Relaxed structures: R3c BiFeO3(11-20) on R3m BaTiO3(11-20)

1 cell of BiFeO3(11-20) on 2 of BaTiO3(11-20), with [1-10-1] along [1-102]; the film is strained by +1.7% and +1.2% in the plane and −0.8% along its normal. The learned potential PET-MAD placed the film on the substrate, for up to three pairs of terminations. DFT then relaxed up to 6 Å on each side of the interface, with the rest of the substrate held and the rest of the film rigid, and the same atoms of each slab alone.

The interface (14 Ba, 14 Bi, 14 Fe, 84 O and 14 Ti atoms), relaxed in r2SCAN+rVV10:
140
Lattice="0.0153 5.6645 0 -8.0031 0 0 0 0 51.84" pbc="T T F"
O -6.028 4.232 6.588
O -2.026 4.232 6.588
Ba -4.006 5.642 7.62
Ba -0.004 5.642 7.62
O -4.043 2.667 7.764
O -0.041 2.667 7.764
Ti -5.999 3.031 7.843
Ti -1.997 3.031 7.843
O -6.046 1.244 9.104
O -2.044 1.244 9.104
O -6.033 4.158 9.255
O -2.031 4.158 9.255
Ti -5.945 0.079 10.562
Ti -1.943 0.079 10.562
Ba -3.997 2.823 10.618
Ba 0.005 2.823 10.618
O -4.062 5.612 10.565
O -0.061 5.612 10.565
O -6.042 1.338 11.983
O -2.04 1.338 11.983
O -6.034 4.17 12.018
O -2.033 4.17 12.018
O -4.062 2.771 13.414
O -0.06 2.771 13.414
Ti -5.956 2.886 13.414
Ti -1.955 2.886 13.414
Ba -3.989 5.661 13.414
Ba 0.013 5.661 13.414
O -6.042 1.338 14.845
O -2.04 1.338 14.845
O -6.034 4.17 14.81
O -2.033 4.17 14.81
Ti -5.964 0.054 16.241
Ti -1.962 0.054 16.241
Ba -3.997 2.829 16.241
Ba 0.005 2.829 16.241
O -4.054 5.604 16.241
O -0.053 5.604 16.241
O -6.042 1.338 17.637
O -2.04 1.338 17.637
O -6.034 4.17 17.672
O -2.033 4.17 17.672
O -4.062 2.771 19.068
O -0.06 2.771 19.068
Ti -5.956 2.886 19.068
Ti -1.955 2.886 19.068
Ba -3.989 5.661 19.068
Ba 0.013 5.661 19.068
O -6.023 1.341 20.503
O -2.016 1.335 20.493
O -6.02 4.174 20.451
O -2.014 4.168 20.465
Ti -6.097 0.046 21.901
Ti -2.097 0.053 21.89
Ba -4.038 2.826 21.882
Ba -0.032 2.829 21.879
O -7.969 5.616 21.903
O -3.961 5.617 21.88
O -5.995 1.334 23.302
O -2.019 1.364 23.275
O -5.972 4.179 23.279
O -2.003 4.201 23.34
O -7.96 2.794 24.661
Ti -2.107 2.848 24.707
Ti -6.129 2.882 24.712
Ba -4.035 5.629 24.696
Ba -0.029 5.629 24.706
O -3.954 2.777 24.76
O -6.023 4.256 26.026
O -1.838 1.411 26.056
O -5.982 1.529 26.184
O -1.906 4.121 26.178
O -4.008 0.201 27.389
Bi -4.364 2.402 27.499
Bi -0.408 2.432 27.483
Fe -6.063 5.524 27.482
Fe -2.104 5.551 27.487
O -0.02 0.206 27.705
O -2.12 1.759 28.659
O -5.656 4.202 28.816
O -5.734 1.423 28.944
O -2.112 4.588 29.156
O -0.007 3.082 29.901
Bi -4.316 5.302 30.228
Fe -6.125 2.806 30.254
Fe -2.086 2.809 30.277
Bi -0.299 5.305 30.267
O -3.984 3.096 30.624
O -6.144 4.589 31.39
O -1.623 1.392 31.522
O -1.597 4.232 31.759
O -6.095 1.739 31.873
O -3.99 0.263 32.657
Bi -4.311 2.499 33.005
Bi -0.309 2.497 33.015
Fe -6.089 5.655 33.01
Fe -2.089 5.655 33.009
O -7.99 0.264 33.362
O -2.095 1.739 34.144
O -5.653 4.27 34.276
O -5.66 1.44 34.498
O -2.085 4.571 34.629
O -7.984 3.095 35.414
Fe -6.098 2.822 35.766
Fe -2.096 2.822 35.766
Bi -4.303 5.33 35.771
Bi -0.301 5.331 35.761
O -3.981 3.096 36.118
O -6.089 4.572 36.901
O -1.659 1.438 37.032
O -1.651 4.272 37.255
O -6.095 1.739 37.386
O -3.99 0.263 38.17
Bi -4.311 2.499 38.518
Bi -0.309 2.497 38.528
Fe -6.089 5.655 38.523
Fe -2.089 5.655 38.522
O -7.99 0.264 38.875
O -2.095 1.739 39.657
O -5.653 4.27 39.789
O -5.665 1.414 39.989
O -2.047 4.573 40.13
O -7.906 3.121 40.841
Bi -0.131 5.28 41.131
Bi -4.234 5.316 41.214
Fe -6.025 2.8 41.299
Fe -2.101 2.859 41.255
O -3.985 3.101 41.562
O -1.432 1.516 42.433
O -6.076 4.61 42.426
O -1.561 4.162 42.775
O -6.284 1.809 42.891
O -3.796 0.27 43.388
Fe -1.96 0.107 43.71
Fe -6.332 0.119 43.846
Bi -0.396 2.47 44.097
O -0.122 0.224 44.31
Bi -4.259 2.134 44.374
O -2.21 1.585 44.996
O -5.515 0.778 45.337

The strained slab of R3c BiFeO3(11-20) alone (14 Bi, 14 Fe and 42 O atoms), relaxed in r2SCAN+rVV10:
70
Lattice="0.0153 5.6645 0 -8.0031 0 0 0 0 33.6" pbc="T T F"
O -1.459 0.874 7.18
O -6.214 1.631 7.543
O -4.099 0.144 8.174
Bi -0.208 2.161 8.216
Bi -4.391 2.456 8.461
Fe -2.293 0.1 8.638
Fe -5.933 0.04 8.778
O -7.81 0.267 9.175
O -2.347 1.731 9.678
O -5.544 4.07 9.708
O -5.411 1.407 10.106
O -2.091 4.558 10.134
O -7.966 3.041 10.972
Fe -2.032 2.758 11.237
Fe -6.078 2.818 11.292
Bi -0.267 5.261 11.321
Bi -4.122 5.255 11.429
O -3.939 3.081 11.723
O -6.064 4.582 12.385
O -1.627 1.373 12.54
O -1.69 4.199 12.811
O -6.08 1.731 12.899
O -3.975 0.256 13.684
Bi -4.296 2.491 14.031
Bi -0.294 2.49 14.041
Fe -6.075 5.647 14.036
Fe -2.074 5.647 14.035
O -7.975 0.256 14.388
O -2.08 1.732 15.171
O -5.638 4.263 15.302
O -5.645 1.433 15.524
O -2.071 4.564 15.655
O -7.969 3.088 16.44
Fe -6.083 2.815 16.792
Fe -2.081 2.815 16.792
Bi -4.288 5.322 16.798
Bi -0.286 5.324 16.788
O -3.966 3.088 17.145
O -6.074 4.564 17.927
O -1.644 1.431 18.059
O -1.636 4.265 18.281
O -6.08 1.731 18.412
O -3.975 0.256 19.197
Bi -4.296 2.491 19.544
Fe -6.075 5.647 19.549
Fe -2.074 5.647 19.548
Bi -0.294 2.49 19.554
O -7.975 0.256 19.901
O -2.08 1.732 20.683
O -5.638 4.263 20.815
O -5.651 1.407 21.016
O -2.032 4.566 21.156
O -7.891 3.113 21.868
Bi -4.219 5.308 22.241
Bi -0.116 5.272 22.157
Fe -6.01 2.792 22.326
Fe -2.086 2.851 22.281
O -3.97 3.094 22.588
O -1.418 1.508 23.459
O -6.061 4.602 23.453
O -1.547 4.155 23.802
O -6.27 1.802 23.918
O -3.781 0.263 24.414
Fe -1.946 0.1 24.736
Fe -6.317 0.112 24.872
Bi -0.381 2.462 25.124
O -0.108 0.217 25.336
Bi -4.244 2.126 25.401
O -2.196 1.578 26.023
O -5.5 0.771 26.364

The interface (14 Ba, 14 Bi, 14 Fe, 84 O and 14 Ti atoms), relaxed in r2SCAN+rVV10:
140
Lattice="0.0153 5.6645 0 -8.0031 0 0 0 0 51.84" pbc="T T F"
O -6.028 4.232 6.664
O -2.026 4.232 6.664
Ba -4.006 5.642 7.696
Ba -0.004 5.642 7.696
O -4.043 2.667 7.839
O -0.041 2.667 7.839
Ti -5.999 3.031 7.919
Ti -1.997 3.031 7.919
O -6.046 1.244 9.18
O -2.044 1.244 9.18
O -6.033 4.158 9.33
O -2.031 4.158 9.33
Ti -5.945 0.079 10.638
Ti -1.943 0.079 10.638
O -4.062 5.612 10.641
O -0.061 5.612 10.641
Ba -3.997 2.823 10.694
Ba 0.005 2.823 10.694
O -6.042 1.338 12.059
O -2.04 1.338 12.059
O -6.034 4.17 12.094
O -2.033 4.17 12.094
O -4.062 2.771 13.49
O -0.06 2.771 13.49
Ti -5.956 2.886 13.49
Ti -1.955 2.886 13.49
Ba -3.989 5.661 13.49
Ba 0.013 5.661 13.49
O -6.042 1.338 14.921
O -2.04 1.338 14.921
O -6.034 4.17 14.886
O -2.033 4.17 14.886
Ti -5.964 0.054 16.317
Ti -1.962 0.054 16.317
Ba -3.997 2.829 16.317
Ba 0.005 2.829 16.317
O -4.054 5.604 16.317
O -0.053 5.604 16.317
O -6.042 1.338 17.712
O -2.04 1.338 17.712
O -6.034 4.17 17.748
O -2.033 4.17 17.748
O -4.062 2.771 19.143
O -0.06 2.771 19.143
Ti -5.956 2.886 19.143
Ti -1.955 2.886 19.143
Ba -3.989 5.661 19.143
Ba 0.013 5.661 19.143
O -6.031 4.167 20.541
O -2.033 4.174 20.526
O -6.036 1.335 20.569
O -2.041 1.341 20.578
Ti -1.947 0.045 21.973
Ti -5.957 0.053 21.965
Ba -4.006 2.828 21.955
Ba -0.009 2.826 21.959
O -4.058 5.614 21.976
O -0.047 5.615 21.952
O -2.01 1.331 23.378
O -6.038 1.361 23.35
O -6.024 4.198 23.416
O -1.99 4.176 23.355
O -3.964 2.793 24.738
O -7.961 2.773 24.839
Ti -6.109 2.848 24.785
Ti -2.129 2.88 24.788
Ba -4.017 5.628 24.78
Ba -0.019 5.628 24.773
O -5.84 1.406 26.132
O -2.021 4.252 26.103
O -1.986 1.525 26.261
O -5.911 4.118 26.254
O -0.007 0.199 27.464
Bi -4.408 2.426 27.559
Bi -0.364 2.4 27.573
Fe -6.106 5.548 27.565
Fe -2.06 5.521 27.559
O -4.022 0.203 27.782
O -6.122 1.756 28.735
O -1.652 4.198 28.893
O -1.732 1.42 29.02
O -6.115 4.585 29.233
O -4.009 3.079 29.976
Fe -2.124 2.803 30.33
Bi -4.3 5.302 30.345
Bi -0.312 5.299 30.306
Fe -6.088 2.806 30.352
O -7.986 3.093 30.7
O -2.144 4.587 31.465
O -5.625 1.388 31.597
O -5.598 4.229 31.834
O -2.093 1.736 31.949
O -7.991 0.26 32.733
Bi -4.311 2.494 33.091
Bi -0.309 2.496 33.081
Fe -6.091 5.652 33.085
Fe -2.088 5.652 33.086
O -3.989 0.26 33.438
O -6.097 1.736 34.22
O -1.652 4.267 34.352
O -1.659 1.437 34.574
O -6.087 4.568 34.705
O -3.982 3.092 35.49
Fe -6.097 2.819 35.842
Fe -2.097 2.819 35.842
Bi -4.303 5.328 35.837
Bi -0.301 5.327 35.847
O -7.983 3.093 36.194
O -2.088 4.568 36.977
O -5.661 1.435 37.109
O -5.653 4.269 37.331
O -2.093 1.736 37.462
O -7.991 0.26 38.246
Bi -4.311 2.494 38.604
Bi -0.309 2.496 38.594
Fe -6.091 5.652 38.598
Fe -2.088 5.652 38.599
O -3.989 0.26 38.951
O -6.097 1.736 39.733
O -1.652 4.267 39.865
O -1.654 1.43 40.047
O -6.113 4.604 40.229
O -4.036 3.047 40.942
Fe -2.187 2.798 41.316
Bi -4.295 5.344 41.316
Bi -0.335 5.295 41.304
Fe -5.986 2.779 41.424
O -7.874 3.088 41.763
O -2.124 4.477 42.4
O -5.585 1.275 42.581
O -2.054 1.668 42.807
O -5.476 4.185 42.908
Bi -0.308 2.256 43.919
O -0.063 5.543 43.863
Fe -6.184 5.576 43.883
Fe -1.85 4.914 44.218
Bi -3.983 2.009 44.511
O -2.928 0.36 45.097
O -1.734 3.306 45.069
O -5.673 0.912 45.265

The strained slab of R3c BiFeO3(11-20) alone (14 Bi, 14 Fe and 42 O atoms), relaxed in r2SCAN+rVV10:
70
Lattice="0.0153 5.6645 0 -8.0031 0 0 0 0 32" pbc="T T F"
O -5.951 1.072 6.459
O -5.854 3.67 6.736
O -0.558 0.212 6.994
Bi -7.674 2.15 7.162
Bi -4.46 2.31 7.623
Fe -5.805 5.247 7.646
O -3.914 5.558 7.947
Fe -2.014 5.535 8.029
O -6.241 1.809 8.85
O -1.472 4.061 9.035
O -1.777 1.202 9.32
O -6.18 4.636 9.428
O -4.004 3.056 9.983
Fe -2.056 2.717 10.386
Fe -6.093 2.823 10.517
Bi -4.232 5.255 10.546
Bi -0.266 5.258 10.547
O -7.964 3.054 10.958
O -2.18 4.559 11.624
O -5.596 1.392 11.743
O -5.557 4.21 11.995
O -2.077 1.727 12.119
O -7.976 0.251 12.903
Bi -4.295 2.485 13.261
Bi -0.293 2.487 13.251
Fe -6.075 5.643 13.255
Fe -2.072 5.643 13.255
O -3.973 0.251 13.608
O -6.081 1.727 14.39
O -1.636 4.258 14.522
O -1.643 1.428 14.744
O -6.071 4.559 14.875
O -3.966 3.083 15.66
Fe -6.082 2.81 16.012
Fe -2.081 2.81 16.011
Bi -4.287 5.319 16.007
Bi -0.286 5.317 16.017
O -7.967 3.084 16.364
O -2.072 4.559 17.146
O -5.645 1.426 17.278
O -5.637 4.26 17.5
O -2.077 1.727 17.631
O -7.976 0.251 18.416
Bi -4.295 2.485 18.773
Bi -0.293 2.487 18.763
Fe -6.075 5.643 18.768
Fe -2.072 5.643 18.768
O -3.973 0.251 19.12
O -6.081 1.727 19.903
O -1.636 4.258 20.035
O -1.639 1.421 20.217
O -6.097 4.595 20.399
O -4.021 3.038 21.111
Fe -2.171 2.789 21.486
Bi -4.279 5.335 21.486
Bi -0.319 5.286 21.474
Fe -5.97 2.77 21.594
O -7.858 3.079 21.932
O -2.109 4.468 22.57
O -5.57 1.266 22.751
O -2.038 1.659 22.976
O -5.46 4.176 23.078
O -0.047 5.534 24.032
Bi -0.292 2.247 24.088
Fe -6.169 5.567 24.053
Fe -1.835 4.905 24.387
Bi -3.967 2 24.68
O -1.718 3.297 25.238
O -2.912 0.351 25.267
O -5.657 0.903 25.435

The interface (14 Ba, 14 Bi, 14 Fe, 84 O and 14 Ti atoms), relaxed in r2SCAN+rVV10:
140
Lattice="0.0153 5.6645 0 -8.0031 0 0 0 0 51.84" pbc="T T F"
O -6.028 4.232 6.635
O -2.026 4.232 6.635
Ba -4.006 5.642 7.667
Ba -0.004 5.642 7.667
O -4.043 2.667 7.81
O -0.041 2.667 7.81
Ti -5.999 3.031 7.89
Ti -1.997 3.031 7.89
O -6.046 1.244 9.151
O -2.044 1.244 9.151
O -6.033 4.158 9.301
O -2.031 4.158 9.301
Ti -5.945 0.079 10.608
Ti -1.943 0.079 10.608
O -4.062 5.612 10.612
O -0.061 5.612 10.612
Ba -3.997 2.823 10.665
Ba 0.005 2.823 10.665
O -6.042 1.338 12.03
O -2.04 1.338 12.03
O -6.034 4.17 12.065
O -2.033 4.17 12.065
O -4.062 2.771 13.461
O -0.06 2.771 13.461
Ti -5.956 2.886 13.461
Ti -1.955 2.886 13.461
Ba -3.989 5.661 13.461
Ba 0.013 5.661 13.461
O -6.042 1.338 14.892
O -2.04 1.338 14.892
O -6.034 4.17 14.856
O -2.033 4.17 14.856
Ti -5.964 0.054 16.288
Ti -1.962 0.054 16.288
Ba -3.997 2.829 16.288
Ba 0.005 2.829 16.288
O -4.054 5.604 16.288
O -0.053 5.604 16.288
O -6.042 1.338 17.683
O -2.04 1.338 17.683
O -6.034 4.17 17.719
O -2.033 4.17 17.719
O -4.062 2.771 19.114
O -0.06 2.771 19.114
Ti -5.956 2.886 19.114
Ti -1.955 2.886 19.114
Ba -3.989 5.661 19.114
Ba 0.013 5.661 19.114
O -2.042 1.336 20.532
O -6.038 4.181 20.502
O -2.032 4.174 20.507
O -6.048 1.344 20.551
Ti -5.948 0.025 21.932
Ti -1.948 0.027 21.942
Ba -3.985 2.823 21.927
Ba 0.004 2.822 21.922
O -4.073 5.616 21.922
O -0.064 5.618 21.943
O -2.066 1.367 23.303
O -6.027 4.179 23.332
O -6.038 1.341 23.359
O -2.052 4.21 23.363
Ti -5.933 2.832 24.726
O -0.078 2.793 24.696
Ba -3.987 5.659 24.743
O -4.09 2.809 24.792
Ti -1.908 2.797 24.752
Ba 0.005 5.66 24.756
O -2.019 1.344 26.062
O -6.197 4.185 26.09
O -6.147 1.485 26.238
O -2.055 4.069 26.213
O -4.034 5.382 27.424
Fe -5.944 0.057 27.519
Fe -1.977 0.084 27.506
Bi -7.621 3.132 27.529
Bi -3.692 3.187 27.551
O -0.013 5.379 27.748
O -5.902 3.798 28.691
O -2.392 1.378 28.86
O -2.314 4.156 28.986
O -5.922 0.98 29.207
O -0.028 2.488 29.926
Bi -7.746 0.263 30.306
Bi -3.723 0.266 30.265
Fe -5.95 2.758 30.321
Fe -1.915 2.769 30.291
O -4.054 2.479 30.668
O -1.889 0.983 31.426
O -6.419 4.182 31.557
O -6.452 1.343 31.798
O -1.946 3.835 31.911
O -4.051 5.311 32.696
Bi -3.73 3.075 33.043
Fe -5.937 5.584 33.048
Fe -1.936 5.584 33.048
Bi -7.732 3.076 33.053
O -0.05 5.31 33.4
O -5.946 3.835 34.183
O -2.388 1.304 34.315
O -2.381 4.134 34.537
O -5.955 1.003 34.668
O -0.057 2.479 35.452
Bi -7.739 0.243 35.8
Bi -3.738 0.244 35.81
Fe -5.945 2.752 35.805
Fe -1.943 2.752 35.804
O -4.06 2.478 36.157
O -1.952 1.002 36.939
O -6.382 4.136 37.071
O -6.39 1.301 37.293
O -1.946 3.835 37.424
O -4.051 5.311 38.209
Bi -7.732 3.076 38.566
Bi -3.73 3.075 38.556
Fe -5.937 5.584 38.56
Fe -1.936 5.584 38.561
O -0.05 5.31 38.913
O -5.946 3.835 39.696
O -2.388 1.304 39.827
O -2.403 4.167 40.056
O -5.931 1.011 40.154
O -0.155 2.549 40.825
Bi -7.913 0.373 41.134
Bi -3.8 0.29 41.268
Fe -5.902 2.843 41.345
Fe -1.98 2.876 41.418
O -4.021 2.486 41.681
O -1.867 1.074 42.448
O -6.695 1.51 42.609
O -6.328 4.122 42.723
O -1.59 3.906 43.031
O -4.296 0.217 43.558
Fe -6.112 0.286 43.929
Fe -1.524 5.566 43.942
Bi -7.568 3.063 44.126
Bi -3.706 2.102 44.423
O -7.723 5.294 44.571
O -5.768 1.818 45.077
O -2.308 0.795 45.303

The strained slab of R3c BiFeO3(11-20) alone (14 Bi, 14 Fe and 42 O atoms), relaxed in r2SCAN+rVV10:
70
Lattice="0.0153 5.6645 0 -8.0031 0 0 0 0 32" pbc="T T F"
O -1.899 2.077 6.542
O -5.699 5.319 6.561
O -6.805 2.517 6.994
Bi -4.775 3.579 7.162
Bi -0.644 3.553 7.369
Fe -6.616 0.789 7.644
Fe -2.102 0.734 7.719
O -3.093 4.829 8.115
O -0.325 0.351 8.251
O -2.9 1.577 9.139
O -5.533 3.99 9.116
O -5.82 1.061 9.367
O -0.648 3.257 9.532
Bi -4.054 5.509 10.03
Fe -5.796 2.658 10.523
Fe -2.104 2.559 10.57
Bi -7.844 5.607 10.589
O -4.028 2.717 11.043
O -1.611 1.005 11.595
O -6.514 4.118 11.693
O -6.511 1.335 11.902
O -1.962 3.838 12.104
O -4.067 5.314 12.889
Bi -7.747 3.079 13.246
Bi -3.746 3.077 13.236
Fe -5.952 5.586 13.24
Fe -1.952 5.586 13.241
O -0.066 5.313 13.593
O -5.961 3.837 14.376
O -2.403 1.306 14.507
O -2.396 4.136 14.729
O -5.971 1.005 14.86
O -0.073 2.481 15.645
Bi -7.755 0.245 15.992
Bi -3.753 0.247 16.003
Fe -5.961 2.754 15.997
Fe -1.958 2.754 15.997
O -4.075 2.481 16.349
O -1.967 1.005 17.132
O -6.397 4.138 17.264
O -6.405 1.304 17.486
O -1.962 3.838 17.617
O -4.067 5.314 18.401
Bi -3.746 3.077 18.749
Bi -7.747 3.079 18.759
Fe -5.952 5.586 18.753
Fe -1.952 5.586 18.754
O -0.066 5.313 19.106
O -5.961 3.837 19.888
O -2.403 1.306 20.02
O -2.418 4.17 20.249
O -5.947 1.014 20.347
O -0.17 2.551 21.018
Bi -7.928 0.376 21.326
Bi -3.815 0.293 21.461
Fe -5.917 2.845 21.538
Fe -1.996 2.878 21.61
O -4.037 2.488 21.873
O -1.883 1.076 22.64
O -6.711 1.512 22.802
O -6.343 4.125 22.916
O -1.606 3.909 23.224
O -4.312 0.22 23.751
Fe -6.128 0.288 24.121
Fe -1.539 5.568 24.135
Bi -7.583 3.066 24.318
Bi -3.721 2.104 24.615
O -7.738 5.297 24.764
O -5.784 1.821 25.27
O -2.323 0.797 25.496
